Relaxed structures: Fm-3m KCl(100) on P212121 As2O5(100)

4 cells of KCl(100) on 1 of As2O5(100), with [01-1] along [010]; the film is strained by −1.9% and −3.9% in the plane and +0.8% along its normal. The learned potential PET-MAD placed the film on the substrate, for up to three pairs of terminations. DFT then relaxed up to 6 Å on each side of the interface, with the rest of the substrate held and the rest of the film rigid, and the same atoms of each slab alone.

The interface (32 As, 24 Cl, 24 K and 80 O atoms), relaxed in r2SCAN+rVV10:
160
Lattice="8.477 0 0 0 8.6553 0 0 0 51.2" pbc="T T F"
O 7.435 2.002 6.558
As 2.834 0.745 6.753
O 1.712 1.996 7.356
O 4.303 1.399 7.591
As 0.009 1.765 7.742
O 2.445 8.08 7.897
O 0.004 0.091 8.251
O 4.939 3.959 8.741
O 6.372 4.115 8.716
O 5.036 6.598 8.839
As 4.605 2.241 9.036
O 0.029 2.788 9.126
As 1.27 7.916 9.214
O 6.098 1.767 9.647
O 2.282 6.561 9.831
O 8.32 7.013 9.813
O 3.285 2.226 10.081
As 4.028 6.773 10.071
As 7.109 3.267 10.201
O 1.482 0.466 10.403
O 4.093 8.481 10.471
O 8.382 4.468 10.836
O 5.803 3.841 11.29
As 8.205 6.095 11.259
As 2.973 0.867 11.372
O 7.619 2.04 11.417
O 4.104 5.807 11.498
O 6.595 6.437 11.672
O 1.949 2.167 12.169
O 4.442 1.444 12.275
O 0.915 6.415 12.396
As 5.521 5.169 12.482
As 0.323 1.861 12.579
O 2.675 8.29 12.638
O 0.039 0.206 12.838
O 4.277 4.122 13.322
O 6.922 4.696 13.531
As 4.519 2.456 13.62
As 1.291 7.803 13.649
O 5.162 6.545 13.707
O 0.182 2.88 13.89
O 6.151 2.177 14.04
O 2.326 6.505 14.437
O 8.294 7.207 14.587
O 3.315 2.217 14.771
As 7.186 3.476 14.829
O 1.555 0.368 14.947
As 3.958 6.784 14.857
O 4.2 8.449 15.156
O 8.438 4.534 15.639
O 5.794 3.959 15.848
As 8.197 6.199 15.938
As 2.948 0.852 15.967
O 7.553 2.111 16.024
O 4.056 5.776 16.208
O 6.565 6.478 16.358
O 1.912 2.151 16.755
O 4.421 1.448 16.905
As 5.529 5.18 17.146
O 0.924 6.438 17.089
As 0.28 1.872 17.175
O 2.683 8.287 17.265
O 0.039 0.206 17.474
O 4.277 4.122 17.957
O 6.922 4.696 18.166
As 4.519 2.456 18.256
O 5.162 6.545 18.342
As 1.291 7.803 18.284
O 0.182 2.88 18.526
O 6.151 2.177 18.675
O 2.326 6.505 19.073
O 8.294 7.207 19.222
O 3.315 2.217 19.406
As 7.186 3.476 19.464
As 3.958 6.784 19.492
O 1.555 0.368 19.582
O 4.2 8.449 19.791
O 8.425 4.542 20.265
O 5.796 3.95 20.482
As 2.954 0.838 20.61
As 8.18 6.203 20.576
O 7.554 2.118 20.698
O 4.017 5.731 20.798
O 6.542 6.466 20.953
O 1.866 2.081 21.427
O 4.383 1.448 21.552
As 0.254 1.688 21.8
As 5.463 5.189 21.755
O 0.875 6.335 21.784
O 2.706 8.178 21.812
O 0.027 0.037 22.019
O 4.311 4.08 22.608
O 6.933 4.758 22.764
O 5.128 6.526 22.944
As 1.388 7.705 22.925
As 4.455 2.396 22.962
O 6.165 2.186 23.22
O 0.133 2.548 23.294
O 2.429 6.393 23.682
As 7.249 3.5 23.863
O 8.431 7.234 24.034
O 1.703 0.315 24.071
O 3.42 2.004 24.174
As 4.032 6.67 24.254
O 0.103 4.447 24.693
O 4.342 7.992 25.131
O 4.245 5.212 25.212
O 6.312 3.468 25.341
As 8.411 6.058 25.28
O 6.697 6.183 25.649
As 5.629 4.869 26.261
O 0.922 6.299 26.541
K 5.339 8.568 27.532
K 1.195 8.297 28.345
K 1.219 4.211 28.369
Cl 7.556 1.928 28.636
Cl 3.253 1.894 28.798
Cl 3.539 6.266 28.803
Cl 7.278 6.273 28.954
K 5.39 3.906 29.313
K 7.599 1.847 31.84
K 3.277 1.845 31.933
Cl 1.202 4.07 31.908
K 3.346 6.241 31.929
K 7.541 6.23 32.012
Cl 1.199 8.342 31.98
Cl 5.445 8.409 32.098
Cl 5.44 4.007 32.21
Cl 3.322 1.872 35.154
Cl 7.56 1.872 35.154
K 1.202 4.036 35.154
K 5.441 4.036 35.154
Cl 3.322 6.2 35.154
Cl 7.56 6.2 35.154
K 1.202 8.364 35.154
K 5.441 8.364 35.154
K 3.322 1.872 38.297
K 7.56 1.872 38.297
Cl 1.202 4.036 38.297
Cl 5.441 4.036 38.297
K 3.322 6.2 38.297
K 7.56 6.2 38.297
Cl 1.202 8.364 38.297
Cl 5.441 8.364 38.297
Cl 3.326 1.876 41.439
Cl 7.565 1.876 41.439
K 1.209 4.041 41.438
K 5.447 4.041 41.438
Cl 3.326 6.204 41.439
Cl 7.565 6.204 41.439
K 1.209 8.368 41.438
K 5.447 8.368 41.438
K 3.322 1.875 44.555
K 7.56 1.875 44.555
Cl 1.202 4.039 44.578
Cl 5.44 4.039 44.578
K 3.322 6.202 44.555
K 7.56 6.202 44.555
Cl 1.202 8.366 44.578
Cl 5.44 8.366 44.578

The slab of P212121 As2O5(100) alone (32 As and 80 O atoms), relaxed in r2SCAN+rVV10:
112
Lattice="8.477 0 0 0 8.6553 0 0 0 33.6" pbc="T T F"
O 7.435 2.002 6.745
As 2.834 0.745 6.941
O 1.712 1.996 7.544
O 4.303 1.399 7.778
As 0.009 1.765 7.929
O 2.445 8.08 8.085
O 0.004 0.091 8.438
O 4.939 3.959 8.928
O 6.372 4.115 8.903
O 5.036 6.598 9.027
As 4.605 2.241 9.223
O 0.029 2.788 9.313
As 1.27 7.916 9.401
O 6.098 1.767 9.834
O 2.282 6.561 10.018
O 8.32 7.013 10.001
O 3.285 2.226 10.268
As 4.028 6.773 10.258
As 7.109 3.267 10.389
O 1.482 0.466 10.591
O 4.093 8.481 10.659
O 8.382 4.468 11.023
As 8.205 6.095 11.446
O 5.803 3.841 11.478
As 2.973 0.867 11.559
O 7.619 2.04 11.604
O 4.104 5.807 11.685
O 6.595 6.437 11.86
O 1.949 2.167 12.357
O 4.442 1.444 12.462
O 0.915 6.415 12.583
As 5.521 5.169 12.669
As 0.323 1.861 12.766
O 2.675 8.29 12.825
O 0.039 0.206 13.026
O 4.277 4.122 13.509
O 6.922 4.696 13.718
As 4.519 2.456 13.808
As 1.291 7.803 13.836
O 5.162 6.545 13.894
O 0.182 2.88 14.078
O 6.151 2.177 14.228
O 2.326 6.505 14.625
O 8.294 7.207 14.775
O 3.315 2.217 14.958
As 7.186 3.476 15.016
As 3.958 6.784 15.044
O 1.555 0.368 15.134
O 4.2 8.449 15.343
O 8.438 4.534 15.827
O 5.794 3.959 16.036
As 8.197 6.199 16.125
As 2.948 0.852 16.154
O 7.553 2.111 16.212
O 4.056 5.776 16.395
O 6.565 6.478 16.545
O 1.912 2.151 16.942
O 4.421 1.448 17.092
As 5.529 5.18 17.334
O 0.924 6.438 17.276
As 0.28 1.872 17.362
O 2.683 8.287 17.452
O 0.039 0.206 17.661
O 4.277 4.122 18.144
As 4.519 2.456 18.443
O 6.922 4.696 18.353
O 5.162 6.545 18.529
As 1.291 7.803 18.472
O 0.182 2.88 18.713
O 6.151 2.177 18.863
O 2.326 6.505 19.26
O 8.294 7.207 19.41
O 3.315 2.217 19.594
As 7.186 3.476 19.651
As 3.958 6.784 19.68
O 1.555 0.368 19.77
O 4.2 8.449 19.978
O 8.432 4.533 20.455
O 5.776 3.942 20.648
As 8.152 6.191 20.741
As 2.969 0.875 20.79
O 7.535 2.108 20.884
O 3.994 5.737 21.003
O 6.524 6.449 21.106
O 1.856 2.171 21.533
O 4.403 1.5 21.726
As 5.442 5.143 21.94
O 0.874 6.386 21.928
As 0.268 1.806 21.99
O 2.698 8.297 22.078
O 0.079 0.171 22.379
O 4.338 4.039 22.86
O 6.96 4.752 22.868
O 5.196 6.503 23.118
As 1.363 7.686 23.077
As 4.427 2.305 23.259
O 6.2 2.19 23.499
O 0.134 2.692 23.453
O 2.482 6.528 23.892
As 7.19 3.591 24.087
O 2.23 1.61 24.195
O 0.043 7.26 24.238
As 4.112 6.933 24.349
O 1.989 0.436 24.555
O 4.406 8.464 24.794
O 0.024 4.477 24.968
O 6.072 3.741 25.438
O 4.246 5.743 25.614
As 0.024 6.121 25.553
O 6.799 6.369 25.91
As 5.651 5.142 26.514
O 1.055 6.341 26.756

The strained slab of Fm-3m KCl(100) alone (24 Cl and 24 K atoms), relaxed in r2SCAN+rVV10:
48
Lattice="8.477 0 0 0 8.6553 0 0 0 28.8" pbc="T T F"
Cl 3.92 2.267 6.55
Cl 3.919 6.598 6.55
K 1.799 0.108 6.581
K 6.035 0.105 6.572
Cl 8.152 2.267 6.55
K 1.798 4.431 6.565
K 6.038 4.434 6.57
Cl 8.153 6.599 6.553
Cl 1.798 0.093 9.688
Cl 6.037 0.095 9.688
K 3.919 2.26 9.686
K 8.158 2.258 9.685
Cl 1.796 4.421 9.685
Cl 6.034 4.422 9.682
K 3.917 6.59 9.681
K 8.157 6.582 9.682
K 1.8 0.096 12.826
K 6.039 0.096 12.826
Cl 3.92 2.26 12.826
Cl 8.158 2.26 12.826
K 1.8 4.424 12.826
K 6.039 4.424 12.826
Cl 3.92 6.587 12.826
Cl 8.158 6.587 12.826
Cl 1.8 0.096 15.97
Cl 6.039 0.096 15.97
K 3.92 2.26 15.97
K 8.158 2.26 15.97
Cl 1.8 4.424 15.97
Cl 6.039 4.424 15.97
K 3.92 6.587 15.97
K 8.158 6.587 15.97
K 1.807 0.101 19.111
K 6.045 0.101 19.111
Cl 3.924 2.264 19.111
Cl 8.163 2.264 19.111
K 1.807 4.428 19.111
K 6.045 4.428 19.111
Cl 3.924 6.592 19.111
Cl 8.163 6.592 19.111
K 3.92 2.262 22.227
K 8.158 2.262 22.227
K 3.92 6.59 22.227
K 8.158 6.59 22.227
Cl 1.8 0.099 22.25
Cl 6.038 0.099 22.25
Cl 1.8 4.426 22.25
Cl 6.038 4.426 22.25

The interface (32 As, 24 Cl, 24 K and 80 O atoms), relaxed in r2SCAN+rVV10:
160
Lattice="8.477 0 0 0 8.6553 0 0 0 51.84" pbc="T T F"
O 8.243 7.532 6.767
As 7.152 3.604 7.092
O 8.374 4.795 7.599
O 7.863 2.22 8.04
As 8.109 6.497 7.976
O 5.812 4.053 8.18
O 6.463 6.48 8.592
O 4.455 1.481 8.994
O 2.019 0.059 9.159
O 1.855 1.462 9.304
O 0.737 6.538 9.298
As 0.133 1.795 9.502
As 5.693 5.181 9.546
O 8.089 0.258 9.961
O 4.339 4.175 10.167
As 4.524 2.396 10.307
O 4.891 6.612 10.304
As 1.076 7.853 10.511
O 6.987 4.863 10.597
O 0.18 3.012 10.671
O 6.204 2.307 10.824
O 2.277 6.564 11.144
O 8.23 7.183 11.528
O 3.416 2.224 11.61
As 3.874 6.798 11.654
O 1.51 0.391 11.807
As 7.193 3.47 11.756
O 4.178 8.437 11.964
O 8.459 4.493 12.594
As 2.953 0.875 12.785
O 7.585 2.065 12.85
O 5.804 3.92 12.77
As 8.188 6.153 12.849
O 4.058 5.778 12.973
O 6.565 6.478 13.216
O 1.912 2.151 13.613
O 4.421 1.448 13.763
O 0.924 6.438 13.947
As 0.28 1.872 14.033
As 5.529 5.18 14.004
O 2.683 8.287 14.123
O 0.039 0.206 14.332
O 4.277 4.122 14.815
O 6.922 4.696 15.024
As 4.519 2.456 15.114
As 1.291 7.803 15.143
O 5.162 6.545 15.2
O 0.182 2.88 15.384
O 6.151 2.177 15.534
O 2.326 6.505 15.931
O 8.294 7.207 16.081
O 3.315 2.217 16.265
As 7.186 3.476 16.322
O 1.555 0.368 16.441
As 3.958 6.784 16.351
O 4.2 8.449 16.649
O 8.438 4.534 17.133
O 5.794 3.959 17.342
As 8.197 6.199 17.431
As 2.948 0.852 17.46
O 7.553 2.111 17.518
O 4.056 5.776 17.701
O 6.565 6.478 17.851
O 1.912 2.151 18.248
O 4.421 1.448 18.398
As 5.529 5.18 18.64
O 0.924 6.438 18.582
As 0.28 1.872 18.668
O 2.683 8.287 18.758
O 0.039 0.206 18.967
O 4.277 4.122 19.45
As 4.519 2.456 19.749
O 6.922 4.696 19.659
O 5.162 6.545 19.835
As 1.291 7.803 19.778
O 0.182 2.88 20.019
O 6.151 2.177 20.169
O 2.331 6.526 20.578
O 8.31 7.23 20.777
O 3.314 2.261 20.891
O 1.569 0.398 21.027
As 7.179 3.457 20.97
As 3.967 6.801 20.988
O 4.203 8.47 21.25
O 8.388 4.567 21.785
O 5.764 3.916 21.97
As 2.948 0.908 22.051
O 7.56 2.088 22.128
As 8.039 6.207 22.075
O 4 5.751 22.315
O 6.418 6.483 22.409
O 1.858 2.102 22.874
O 4.354 1.438 23.078
As 5.431 5.101 23.288
O 2.703 8.2 23.254
As 0.218 1.898 23.369
O 0.044 0.159 23.533
O 0.556 6.377 23.466
O 4.146 4.04 24.056
As 1.364 7.761 24.199
O 6.755 4.688 24.33
As 4.423 2.397 24.497
O 5.09 6.487 24.51
O 8.423 2.861 24.671
O 2.275 6.426 25.061
O 2.964 2.106 25.421
O 5.738 2.056 25.377
O 1.262 0.017 25.704
As 3.867 6.627 25.696
O 3.982 8.358 25.947
As 2.67 0.762 26.55
O 4.087 5.772 27.056
K 6.574 1.722 27.857
K 6.278 5.959 28.801
K 2.296 5.884 29.087
Cl 0.093 8.128 29.052
Cl 8.476 3.836 29.22
Cl 4.342 8.354 29.301
Cl 4.426 3.538 29.391
K 2.063 1.707 29.635
K 8.432 3.865 32.347
Cl 2.139 5.995 32.325
K 8.445 8.137 32.255
K 4.271 3.816 32.44
Cl 6.329 6.011 32.358
K 4.258 8.189 32.394
Cl 6.386 1.664 32.505
Cl 2.084 1.674 32.573
K 2.104 1.679 35.557
K 6.342 1.679 35.557
Cl 4.223 3.843 35.557
Cl 8.462 3.843 35.557
K 2.104 6.007 35.557
K 6.342 6.007 35.557
Cl 4.223 8.171 35.557
Cl 8.462 8.171 35.557
Cl 2.104 1.679 38.7
Cl 6.342 1.679 38.7
K 4.223 3.843 38.7
K 8.462 3.843 38.7
Cl 2.104 6.007 38.7
Cl 6.342 6.007 38.7
K 4.223 8.171 38.7
K 8.462 8.171 38.7
K 2.11 1.684 41.842
K 6.349 1.684 41.842
Cl 4.228 3.847 41.842
Cl 8.466 3.847 41.842
K 2.11 6.011 41.842
K 6.349 6.011 41.842
Cl 4.228 8.175 41.842
Cl 8.466 8.175 41.842
Cl 2.103 1.682 44.981
Cl 6.342 1.682 44.981
K 4.223 3.845 44.958
K 8.462 3.845 44.958
Cl 2.103 6.009 44.981
Cl 6.342 6.009 44.981
K 4.223 8.173 44.958
K 8.462 8.173 44.958

The interface (32 As, 24 Cl, 24 K and 80 O atoms), relaxed in r2SCAN+rVV10:
160
Lattice="8.477 0 0 0 8.6553 0 0 0 51.2" pbc="T T F"
O 7.46 2.212 6.77
O 1.593 1.236 7.665
O 4.351 1.168 7.717
O 1.888 8.498 7.865
As 8.322 1.661 8.005
As 5.561 5.019 8.037
O 4.284 3.909 8.633
O 8.014 0.108 8.73
As 4.475 2.191 8.942
O 4.971 6.494 8.991
O 6.882 4.634 9.113
O 0.086 2.736 9.338
As 1.028 7.979 9.364
O 6.08 2.087 9.603
O 2.28 6.628 9.618
O 8.324 6.819 9.949
O 3.3 2.152 10.224
As 3.882 6.777 10.24
As 7.144 3.337 10.328
O 1.429 0.397 10.608
O 4.11 8.427 10.587
O 8.43 4.377 11.203
O 5.777 3.91 11.373
As 2.971 0.901 11.477
As 8.202 6.02 11.456
O 7.524 2.022 11.555
O 4.021 5.786 11.598
O 6.591 6.431 11.812
O 1.916 2.174 12.282
O 4.447 1.439 12.395
O 0.958 6.446 12.499
As 5.522 5.154 12.612
As 0.282 1.867 12.674
O 2.687 8.304 12.752
O 0.039 0.206 12.954
O 4.277 4.122 13.437
O 6.922 4.696 13.646
As 4.519 2.456 13.736
O 5.162 6.545 13.822
As 1.291 7.803 13.765
O 0.182 2.88 14.006
O 6.151 2.177 14.156
O 2.326 6.505 14.553
O 8.294 7.207 14.703
O 3.315 2.217 14.887
As 7.186 3.476 14.944
As 3.958 6.784 14.973
O 1.555 0.368 15.062
O 4.2 8.449 15.271
O 8.438 4.534 15.755
O 5.794 3.959 15.964
As 2.948 0.852 16.082
O 7.553 2.111 16.14
As 8.197 6.199 16.053
O 4.056 5.776 16.323
O 6.565 6.478 16.473
O 1.912 2.151 16.87
O 4.421 1.448 17.02
O 0.924 6.438 17.204
As 0.28 1.872 17.29
As 5.529 5.18 17.262
O 2.683 8.287 17.38
O 0.039 0.206 17.589
O 4.277 4.122 18.072
O 6.922 4.696 18.281
As 4.519 2.456 18.371
As 1.291 7.803 18.4
O 5.162 6.545 18.457
O 0.182 2.88 18.641
O 6.151 2.177 18.791
O 2.326 6.505 19.188
O 8.294 7.207 19.338
O 3.315 2.217 19.522
As 7.186 3.476 19.579
As 3.958 6.784 19.608
O 1.555 0.368 19.698
O 4.2 8.449 19.907
O 8.422 4.549 20.387
O 5.821 3.936 20.642
As 2.938 0.826 20.716
As 8.165 6.205 20.682
O 7.608 2.122 20.778
O 4.036 5.712 20.899
O 6.537 6.478 21.101
O 1.924 2.116 21.553
O 4.387 1.373 21.7
As 0.291 1.833 21.941
As 5.482 5.196 21.9
O 0.827 6.38 21.901
O 2.67 8.174 21.913
O 0.06 0.176 22.173
O 4.292 4.052 22.706
As 4.652 2.411 22.987
O 6.889 4.798 22.993
O 5.026 6.532 23.048
As 1.323 7.762 23.004
O 6.304 2.201 23.183
O 0.245 2.779 23.376
O 2.284 6.515 23.878
O 1.712 0.446 24.142
As 7.285 3.534 24.135
O 8.342 7.407 24.079
O 3.758 2.118 24.404
As 3.947 6.477 24.379
O 0.108 4.718 24.89
O 4.223 8.125 24.908
As 2.995 0.725 25.288
As 8.055 6.285 25.298
O 4.079 5.252 25.416
O 6.57 3.171 25.541
O 6.611 6.514 25.994
O 0.841 6.736 26.569
K 2.264 4.158 26.95
K 6.18 0.089 27.693
K 5.961 4.463 27.732
Cl 8.406 2.295 28.123
Cl 0.317 6.217 28.107
Cl 4.109 2.179 28.22
Cl 3.916 6.694 28.305
K 1.955 0.212 28.544
Cl 6.192 0.163 31.202
K 8.263 2.389 31.244
Cl 6.195 4.563 31.201
K 4.062 2.395 31.311
K 4.04 6.661 31.337
Cl 1.885 4.544 31.373
Cl 1.903 0.195 31.49
K 8.275 6.684 31.52
K 1.918 0.198 34.498
K 6.157 0.198 34.498
Cl 4.037 2.362 34.498
Cl 8.276 2.362 34.498
K 1.918 4.526 34.498
K 6.157 4.526 34.498
Cl 4.037 6.69 34.498
Cl 8.276 6.69 34.498
Cl 1.918 0.198 37.642
Cl 6.157 0.198 37.642
K 4.037 2.362 37.642
K 8.276 2.362 37.642
Cl 1.918 4.526 37.642
Cl 6.157 4.526 37.642
K 4.037 6.69 37.642
K 8.276 6.69 37.642
K 1.925 0.203 40.783
K 6.163 0.203 40.783
Cl 4.042 2.366 40.784
Cl 8.281 2.366 40.784
K 1.925 4.53 40.783
K 6.163 4.53 40.783
Cl 4.042 6.694 40.784
Cl 8.281 6.694 40.784
Cl 1.918 0.201 43.922
Cl 6.156 0.201 43.922
K 4.038 2.364 43.899
K 8.276 2.364 43.899
Cl 1.918 4.529 43.922
Cl 6.156 4.529 43.922
K 4.038 6.692 43.899
K 8.276 6.692 43.899
